Relaxed structures: I-42d AgGaS2(101) on P-4m2 InGaP2(100) [zincblende (110)]

2 cells of AgGaS2(101) on 3 of InGaP2(100), with [010] along [001]; the film is strained by +1.3% and −0.4% in the plane and −0.4% along its normal. The learned potential PET-MAD placed the film on the substrate, for up to three pairs of terminations. DFT then relaxed up to 6 Å on each side of the interface, with the rest of the substrate held and the rest of the film rigid, and the same atoms of each slab alone.

The interface (20 Ag, 38 Ga, 18 In, 36 P and 40 S atoms), relaxed in r2SCAN+rVV10:
152
Lattice="0 5.7092 0 -11.954 0 0 0 0 61.44" pbc="T T F"
P -7.974 1.449 6.763
P -3.989 1.449 6.763
P -0.005 1.449 6.763
Ga -9.965 2.497 7.457
Ga -5.981 2.497 7.457
Ga -1.996 2.497 7.457
In -11.952 0.016 8.9
In -7.968 0.016 8.9
In -3.983 0.016 8.9
P -9.962 4.179 9.075
P -5.977 4.179 9.075
P -1.992 4.179 9.075
P -11.952 1.523 10.984
P -7.968 1.523 10.984
P -3.983 1.523 10.984
Ga -9.959 2.837 11.048
Ga -5.975 2.837 11.048
Ga -1.99 2.837 11.048
In -7.969 0 13.007
In -3.985 0 13.007
In 0 0 13.007
P -9.962 4.161 13.007
P -5.977 4.161 13.007
P -1.992 4.161 13.007
P -7.969 1.548 14.999
P -3.985 1.548 14.999
P 0 1.548 14.999
Ga -9.962 2.855 14.999
Ga -5.977 2.855 14.999
Ga -1.992 2.855 14.999
In -7.969 0 16.991
In -3.985 0 16.991
In 0 0 16.991
P -9.962 4.161 16.991
P -5.977 4.161 16.991
P -1.992 4.161 16.991
P -7.969 1.548 18.984
P -3.985 1.548 18.984
P 0 1.548 18.984
Ga -9.962 2.855 18.984
Ga -5.977 2.855 18.984
Ga -1.992 2.855 18.984
In -7.969 0 20.976
In -3.985 0 20.976
In 0 0 20.976
P -9.962 4.161 20.976
P -5.977 4.161 20.976
P -1.992 4.161 20.976
P -7.969 1.548 22.968
P -3.985 1.548 22.968
P 0 1.548 22.968
Ga -9.962 2.855 22.968
Ga -5.977 2.855 22.968
Ga -1.992 2.855 22.968
P -9.928 4.162 24.948
P -2.023 4.203 24.887
In -11.923 5.675 24.922
In -7.953 0.042 25.018
In -4.036 0.033 25.004
P -5.985 4.148 24.971
Ga -2.029 2.806 26.763
P -11.95 1.608 26.863
P -7.972 1.605 27.035
Ga -9.944 2.925 26.981
Ga -5.986 2.923 27.026
P -4.003 1.521 27.074
In -0.087 5.513 28.544
P -1.937 3.885 28.788
In -3.865 5.45 28.944
In -8.019 0.069 29.05
P -10.001 4.228 28.958
P -6.006 4.226 28.999
Ag -1.709 2.197 30.498
S -8.678 1.704 30.966
Ag -6.692 3.149 31.027
Ag -10.837 3.214 31.017
S -2.903 0.161 31.348
Ag -4.966 1.087 32.403
S -0.618 2.896 32.739
S -6.809 5.241 32.678
Ga -2.396 4.37 33.02
Ga -8.516 0.997 33.094
S -4.228 3.055 33.634
S -10.441 5.619 33.563
Ga -0.145 1.255 34.319
Ga -6.171 3.981 34.42
S -7.923 2.535 34.732
S -1.912 5.62 34.846
Ag -3.907 1.333 35.493
Ag -9.826 4.124 35.502
S -11.634 2.439 36.203
S -5.657 5.294 36.203
Ag -7.508 1.202 36.831
Ag -1.531 4.056 36.831
S -3.488 2.651 37.638
S -9.465 5.506 37.638
Ga -11.201 1.217 38.08
Ga -5.224 4.071 38.08
S -1.091 0.015 38.7
S -7.068 2.87 38.7
Ga -2.933 1.217 39.321
Ga -8.91 4.071 39.321
S -10.647 2.654 39.762
S -4.67 5.509 39.762
Ag -6.627 1.201 40.568
Ag -0.65 4.055 40.568
S -2.503 2.439 41.198
S -8.48 5.294 41.198
Ag -10.331 1.202 41.825
Ag -4.354 4.056 41.825
S -6.311 2.651 42.633
S -0.334 5.506 42.633
Ga -2.071 1.217 43.075
Ga -8.048 4.071 43.075
S -3.914 0.015 43.694
S -9.891 2.87 43.694
Ga -5.756 1.217 44.316
Ga -11.733 4.071 44.316
S -1.516 2.654 44.756
S -7.493 5.509 44.756
Ag -9.45 1.201 45.562
Ag -3.473 4.055 45.562
S -5.326 2.439 46.192
S -11.303 5.294 46.192
Ag -1.201 1.202 46.819
Ag -7.178 4.056 46.819
S -9.134 2.651 47.627
S -3.157 5.506 47.627
Ga -4.894 1.217 48.069
Ga -10.871 4.071 48.069
S -6.737 0.015 48.689
S -0.76 2.87 48.689
Ga -8.579 1.217 49.31
Ga -2.602 4.071 49.31
S -4.34 2.654 49.751
S -10.316 5.509 49.751
Ag -0.326 1.192 50.588
Ag -6.303 4.047 50.588
S -8.144 2.413 51.191
S -2.167 5.268 51.191
Ag -3.858 1.331 51.866
Ag -9.835 4.186 51.866
S -11.856 2.766 52.555
S -5.879 5.621 52.555
Ga -7.731 1.225 53.126
Ga -1.754 4.08 53.126
Ga -11.47 0.877 53.669
Ga -5.493 3.732 53.669
S -3.482 2.814 53.888
S -9.459 5.669 53.888
S -7.138 2.721 54.691
S -1.161 5.576 54.691

The strained slab of I-42d AgGaS2(101) alone (20 Ag, 20 Ga and 40 S atoms), relaxed in r2SCAN+rVV10:
80
Lattice="0 5.7092 0 -11.954 0 0 0 0 38.4" pbc="T T F"
S -8.987 2.104 7.338
S -3.01 4.96 7.338
Ag -1.622 1.098 7.745
Ag -7.599 3.953 7.745
Ag -4.354 0.968 8.556
Ag -10.331 3.822 8.556
S -0.645 2.777 9.079
S -6.622 5.631 9.078
Ga -8.466 1.318 9.362
Ga -2.489 4.173 9.362
S -10.267 0.059 10.081
S -4.29 2.914 10.081
Ga -0.173 1.234 10.72
Ga -6.15 4.089 10.72
S -7.869 2.659 11.144
S -1.893 5.514 11.144
Ag -3.834 1.238 11.935
Ag -9.811 4.093 11.935
S -11.65 2.454 12.585
S -5.673 5.308 12.585
Ag -7.525 1.216 13.212
Ag -1.548 4.071 13.212
S -3.504 2.666 14.019
S -9.481 5.521 14.019
Ga -11.218 1.231 14.461
Ga -5.241 4.086 14.461
S -1.107 0.03 15.081
S -7.084 2.884 15.081
Ga -2.95 1.231 15.702
Ga -8.927 4.086 15.702
S -10.664 2.668 16.143
S -4.687 5.523 16.143
Ag -6.644 1.215 16.949
Ag -0.667 4.07 16.949
S -2.52 2.454 17.579
S -8.497 5.308 17.579
Ag -10.348 1.216 18.206
Ag -4.371 4.071 18.206
S -6.328 2.666 19.014
S -0.351 5.521 19.014
Ga -2.087 1.231 19.456
Ga -8.064 4.086 19.456
S -3.93 0.03 20.076
S -9.907 2.884 20.076
Ga -5.773 1.231 20.697
Ga -11.75 4.086 20.697
S -1.533 2.668 21.137
S -7.51 5.523 21.137
Ag -9.467 1.215 21.943
Ag -3.49 4.07 21.943
S -5.343 2.454 22.573
S -11.32 5.308 22.573
Ag -1.217 1.216 23.201
Ag -7.194 4.071 23.201
S -9.151 2.666 24.008
S -3.174 5.521 24.008
Ga -4.91 1.231 24.45
Ga -10.887 4.086 24.45
S -6.754 0.03 25.07
S -0.777 2.884 25.07
Ga -8.596 1.231 25.691
Ga -2.619 4.086 25.691
S -4.356 2.668 26.132
S -10.333 5.523 26.132
Ag -0.343 1.206 26.969
Ag -6.32 4.061 26.969
S -8.16 2.428 27.572
S -2.183 5.282 27.572
Ag -3.875 1.346 28.247
Ag -9.852 4.2 28.247
S -11.872 2.781 28.936
S -5.895 5.635 28.936
Ga -7.748 1.24 29.507
Ga -1.771 4.095 29.507
Ga -11.487 0.892 30.05
Ga -5.51 3.746 30.05
S -3.498 2.829 30.269
S -9.475 5.684 30.269
S -7.155 2.736 31.072
S -1.178 5.59 31.072

The interface (20 Ag, 38 Ga, 18 In, 36 P and 40 S atoms), relaxed in r2SCAN+rVV10:
152
Lattice="0 5.7092 0 -11.954 0 0 0 0 61.44" pbc="T T F"
P -7.974 1.449 6.815
P -3.989 1.449 6.815
P -0.005 1.449 6.815
Ga -9.965 2.497 7.509
Ga -5.981 2.497 7.509
Ga -1.996 2.497 7.509
In -11.952 0.016 8.952
In -7.968 0.016 8.952
In -3.983 0.016 8.952
P -9.962 4.179 9.127
P -5.977 4.179 9.127
P -1.992 4.179 9.127
P -11.952 1.523 11.036
P -7.968 1.523 11.036
P -3.983 1.523 11.036
Ga -9.959 2.837 11.1
Ga -5.975 2.837 11.1
Ga -1.99 2.837 11.1
In -7.969 0 13.059
In -3.985 0 13.059
In 0 0 13.059
P -9.962 4.161 13.059
P -5.977 4.161 13.059
P -1.992 4.161 13.059
P -7.969 1.548 15.051
P -3.985 1.548 15.051
P 0 1.548 15.051
Ga -9.962 2.855 15.051
Ga -5.977 2.855 15.051
Ga -1.992 2.855 15.051
In -7.969 0 17.043
In -3.985 0 17.043
In 0 0 17.043
P -9.962 4.161 17.043
P -5.977 4.161 17.043
P -1.992 4.161 17.043
P -7.969 1.548 19.036
P -3.985 1.548 19.036
P 0 1.548 19.036
Ga -9.962 2.855 19.036
Ga -5.977 2.855 19.036
Ga -1.992 2.855 19.036
In -7.969 0 21.028
In -3.985 0 21.028
In 0 0 21.028
P -9.962 4.161 21.028
P -5.977 4.161 21.028
P -1.992 4.161 21.028
P -7.969 1.548 23.02
P -3.985 1.548 23.02
P 0 1.548 23.02
Ga -9.962 2.855 23.02
Ga -5.977 2.855 23.02
Ga -1.992 2.855 23.02
P -1.985 4.198 24.926
In -11.934 0.002 25.007
P -9.95 4.153 25.034
In -4.003 5.702 24.997
In -7.976 0.025 25.064
P -5.998 4.145 25.054
P -3.922 1.601 26.942
Ga -1.915 2.952 26.911
P -0.007 1.521 27
Ga -5.957 2.776 27.031
Ga -10.022 2.855 27.033
P -8.007 1.575 27.124
In -3.803 5.526 28.669
P -1.969 3.922 28.989
P -5.932 4.151 28.985
P -10.127 4.309 28.979
In -7.955 5.621 29.009
In -0.313 0.089 29.095
S -10.001 3.105 30.764
S -4.304 0.696 31.002
Ga -0.099 1.654 31.158
Ga -5.679 4.591 31.314
S -7.676 0.135 31.642
S -1.55 3.089 32.168
Ga -9.503 4.695 32.463
Ga -3.403 1.969 32.655
S -11.068 0.523 32.964
S -5.241 3.303 33.096
Ag -7.218 1.766 33.549
Ag -1.048 4.925 33.845
S -8.968 3.506 34.333
S -3.068 0.609 34.453
Ag -10.853 1.952 35.077
Ag -4.967 4.815 35.122
S -6.932 0.503 35.783
S -0.882 3.301 35.841
Ga -2.612 1.87 36.272
Ga -8.589 4.724 36.272
S -10.433 0.217 36.891
S -4.455 3.071 36.891
Ga -6.298 1.87 37.512
Ga -0.321 4.724 37.512
S -2.058 0.432 37.953
S -8.035 3.287 37.953
Ag -9.992 1.886 38.759
Ag -4.015 4.74 38.759
S -5.868 0.647 39.389
S -11.845 3.502 39.389
Ag -1.742 1.885 40.016
Ag -7.719 4.739 40.016
S -9.676 0.435 40.824
S -3.699 3.29 40.824
Ga -5.435 1.87 41.266
Ga -11.412 4.724 41.266
S -1.302 0.217 41.886
S -7.279 3.071 41.886
Ga -9.121 1.87 42.507
Ga -3.144 4.724 42.507
S -4.881 0.432 42.947
S -10.858 3.287 42.947
Ag -0.861 1.886 43.753
Ag -6.838 4.74 43.753
S -8.691 0.647 44.383
S -2.714 3.502 44.383
Ag -4.565 1.885 45.011
Ag -10.542 4.739 45.011
S -0.545 0.435 45.818
S -6.522 3.29 45.818
Ga -8.258 1.87 46.26
Ga -2.281 4.724 46.26
S -4.125 0.217 46.88
S -10.102 3.071 46.88
Ga -11.944 1.87 47.501
Ga -5.967 4.724 47.501
S -7.704 0.432 47.942
S -1.727 3.287 47.942
Ag -3.684 1.886 48.748
Ag -9.661 4.74 48.748
S -11.514 0.647 49.378
S -5.537 3.502 49.378
Ag -7.373 1.863 50.021
Ag -1.396 4.718 50.021
S -3.336 0.438 50.813
S -9.313 3.292 50.813
Ga -11.04 1.868 51.241
Ga -5.064 4.723 51.241
S -6.925 0.189 51.882
S -0.948 3.044 51.882
Ga -2.747 1.785 52.601
Ga -8.724 4.64 52.601
S -10.581 0.311 52.879
S -4.604 3.166 52.879
Ag -6.888 2.158 53.395
Ag -0.911 5.012 53.395
Ag -9.621 2.029 54.174
Ag -3.644 4.884 54.174
S -2.252 1.002 54.637
S -8.228 3.857 54.637

The strained slab of I-42d AgGaS2(101) alone (20 Ag, 20 Ga and 40 S atoms), relaxed in r2SCAN+rVV10:
80
Lattice="0 5.7092 0 -11.954 0 0 0 0 38.4" pbc="T T F"
S -4.075 0.365 7.326
S -10.052 3.22 7.326
S -7.731 0.264 8.117
S -1.754 3.118 8.117
Ga -11.696 2.206 8.343
Ga -5.719 5.06 8.343
Ga -3.479 1.858 8.893
Ga -9.455 4.713 8.893
S -11.303 0.324 9.468
S -5.326 3.179 9.467
Ag -7.348 1.745 10.138
Ag -1.371 4.599 10.138
S -3.052 0.673 10.826
S -9.029 3.527 10.826
Ag -10.871 1.894 11.433
Ag -4.894 4.748 11.433
S -6.858 0.434 12.261
S -0.881 3.289 12.261
Ga -2.61 1.871 12.708
Ga -8.587 4.725 12.708
S -10.431 0.218 13.328
S -4.454 3.072 13.328
Ga -6.296 1.871 13.949
Ga -0.319 4.725 13.949
S -2.056 0.433 14.39
S -8.033 3.288 14.39
Ag -9.99 1.887 15.195
Ag -4.013 4.741 15.195
S -5.866 0.648 15.826
S -11.843 3.503 15.826
Ag -1.74 1.886 16.453
Ag -7.717 4.74 16.453
S -9.674 0.436 17.26
S -3.697 3.29 17.26
Ga -5.433 1.871 17.703
Ga -11.41 4.725 17.703
S -1.3 0.218 18.322
S -7.277 3.072 18.322
Ga -9.119 1.871 18.943
Ga -3.142 4.725 18.943
S -4.879 0.433 19.384
S -10.856 3.288 19.384
Ag -0.859 1.887 20.19
Ag -6.836 4.741 20.19
S -8.689 0.648 20.82
S -2.712 3.503 20.82
Ag -4.564 1.886 21.447
Ag -10.54 4.74 21.447
S -0.543 0.436 22.255
S -6.52 3.29 22.255
Ga -8.257 1.871 22.697
Ga -2.28 4.725 22.697
S -4.123 0.218 23.317
S -10.1 3.072 23.317
Ga -11.942 1.871 23.938
Ga -5.965 4.725 23.938
S -7.702 0.433 24.378
S -1.726 3.288 24.378
Ag -3.682 1.887 25.184
Ag -9.659 4.741 25.184
S -11.512 0.648 25.814
S -5.535 3.503 25.814
Ag -7.371 1.864 26.458
Ag -1.394 4.719 26.458
S -3.334 0.438 27.249
S -9.311 3.293 27.249
Ga -11.039 1.869 27.678
Ga -5.062 4.724 27.678
S -6.923 0.19 28.319
S -0.946 3.045 28.319
Ga -2.745 1.786 29.037
Ga -8.722 4.641 29.037
S -10.579 0.312 29.315
S -4.602 3.167 29.315
Ag -6.886 2.158 29.831
Ag -0.909 5.013 29.831
Ag -9.62 2.03 30.611
Ag -3.643 4.885 30.611
S -2.25 1.003 31.074
S -8.227 3.857 31.074

The interface (20 Ag, 38 Ga, 18 In, 36 P and 40 S atoms), relaxed in r2SCAN+rVV10:
152
Lattice="0 5.7092 0 -11.954 0 0 0 0 61.44" pbc="T T F"
P -9.967 3.951 6.945
P -5.983 3.951 6.945
P -1.998 3.951 6.945
In -7.976 5.305 7.512
In -3.991 5.305 7.512
In -0.006 5.305 7.512
P -7.969 1.534 9.085
P -3.984 1.534 9.085
P 0.001 1.534 9.085
Ga -9.96 2.845 9.056
Ga -5.975 2.845 9.056
Ga -1.99 2.845 9.056
P -9.962 4.134 11.085
P -5.978 4.134 11.085
P -1.993 4.134 11.085
In -7.968 5.697 11.117
In -3.984 5.697 11.117
In 0.001 5.697 11.117
P -7.969 1.548 13.086
P -3.985 1.548 13.086
P 0 1.548 13.086
Ga -9.962 2.855 13.086
Ga -5.977 2.855 13.086
Ga -1.992 2.855 13.086
In -7.969 0 15.078
In -3.985 0 15.078
In 0 0 15.078
P -9.962 4.161 15.078
P -5.977 4.161 15.078
P -1.992 4.161 15.078
P -7.969 1.548 17.071
P -3.985 1.548 17.071
P 0 1.548 17.071
Ga -9.962 2.855 17.071
Ga -5.977 2.855 17.071
Ga -1.992 2.855 17.071
In -7.969 0 19.063
In -3.985 0 19.063
In 0 0 19.063
P -9.962 4.161 19.063
P -5.977 4.161 19.063
P -1.992 4.161 19.063
P -7.969 1.548 21.055
P -3.985 1.548 21.055
P 0 1.548 21.055
Ga -9.962 2.855 21.055
Ga -5.977 2.855 21.055
Ga -1.992 2.855 21.055
In -7.969 0 23.048
In -3.985 0 23.048
In 0 0 23.048
P -9.962 4.161 23.048
P -5.977 4.161 23.048
P -1.992 4.161 23.048
P -7.958 1.559 25.009
Ga -9.952 2.837 25.004
Ga -5.983 2.863 25.016
P -3.986 1.548 25.059
P -0.008 1.525 25.097
Ga -1.996 2.845 25.053
P -9.871 4.209 26.913
P -5.998 4.166 26.978
In -11.939 5.579 27.05
In -4.032 0.006 27.062
In -7.911 0.119 27.079
P -2.045 4.146 27.1
Ga -9.803 2.736 28.714
P -11.868 1.493 28.99
Ga -1.95 2.686 28.97
Ga -6.219 2.976 29.017
P -4.108 1.635 29.058
P -7.974 1.423 29.198
S -3.977 0.33 30.747
S -10.365 3.807 30.773
Ga -6.006 4.5 30.964
Ga -11.643 1.931 31.268
S -1.723 3.117 31.469
S -7.361 0.171 32.169
Ga -3.482 1.918 32.4
Ga -9.326 4.92 32.478
S -5.081 3.418 32.828
S -11.13 0.599 32.987
Ag -1.153 4.744 33.377
Ag -7.056 2.184 33.72
S -2.938 0.715 34.239
S -9.067 3.565 34.31
Ag -4.877 4.886 34.913
Ag -10.946 2.081 35.057
S -0.961 3.476 35.643
S -6.842 0.542 35.712
Ga -2.597 1.965 36.143
Ga -8.574 4.819 36.143
S -10.417 0.312 36.763
S -4.44 3.166 36.763
Ga -6.282 1.965 37.384
Ga -0.305 4.819 37.384
S -2.043 0.527 37.825
S -8.02 3.382 37.825
Ag -9.976 1.98 38.631
Ag -3.999 4.835 38.631
S -5.852 0.742 39.261
S -11.829 3.597 39.261
Ag -1.727 1.98 39.888
Ag -7.704 4.834 39.888
S -9.66 0.53 40.696
S -3.683 3.384 40.696
Ga -5.42 1.965 41.138
Ga -11.397 4.819 41.138
S -1.286 0.312 41.757
S -7.263 3.166 41.757
Ga -9.105 1.965 42.379
Ga -3.128 4.819 42.379
S -4.866 0.527 42.819
S -10.843 3.382 42.819
Ag -0.845 1.98 43.625
Ag -6.822 4.835 43.625
S -8.675 0.742 44.255
S -2.698 3.597 44.255
Ag -4.55 1.98 44.882
Ag -10.527 4.834 44.882
S -0.529 0.53 45.69
S -6.506 3.384 45.69
Ga -8.243 1.965 46.132
Ga -2.266 4.819 46.132
S -4.109 0.312 46.752
S -10.086 3.166 46.752
Ga -11.929 1.965 47.373
Ga -5.952 4.819 47.373
S -7.689 0.527 47.814
S -1.712 3.382 47.814
Ag -3.669 1.98 48.62
Ag -9.646 4.835 48.62
S -11.499 0.742 49.25
S -5.522 3.597 49.25
Ag -7.357 1.958 49.893
Ag -1.38 4.813 49.893
S -3.32 0.532 50.684
S -9.297 3.387 50.684
Ga -11.025 1.963 51.113
Ga -5.048 4.818 51.113
S -6.91 0.284 51.754
S -0.933 3.139 51.754
Ga -2.732 1.88 52.472
Ga -8.709 4.735 52.472
S -10.565 0.406 52.751
S -4.588 3.261 52.751
Ag -6.872 2.252 53.267
Ag -0.895 5.107 53.267
Ag -9.606 2.124 54.046
Ag -3.629 4.979 54.046
S -2.236 1.097 54.509
S -8.213 3.951 54.509
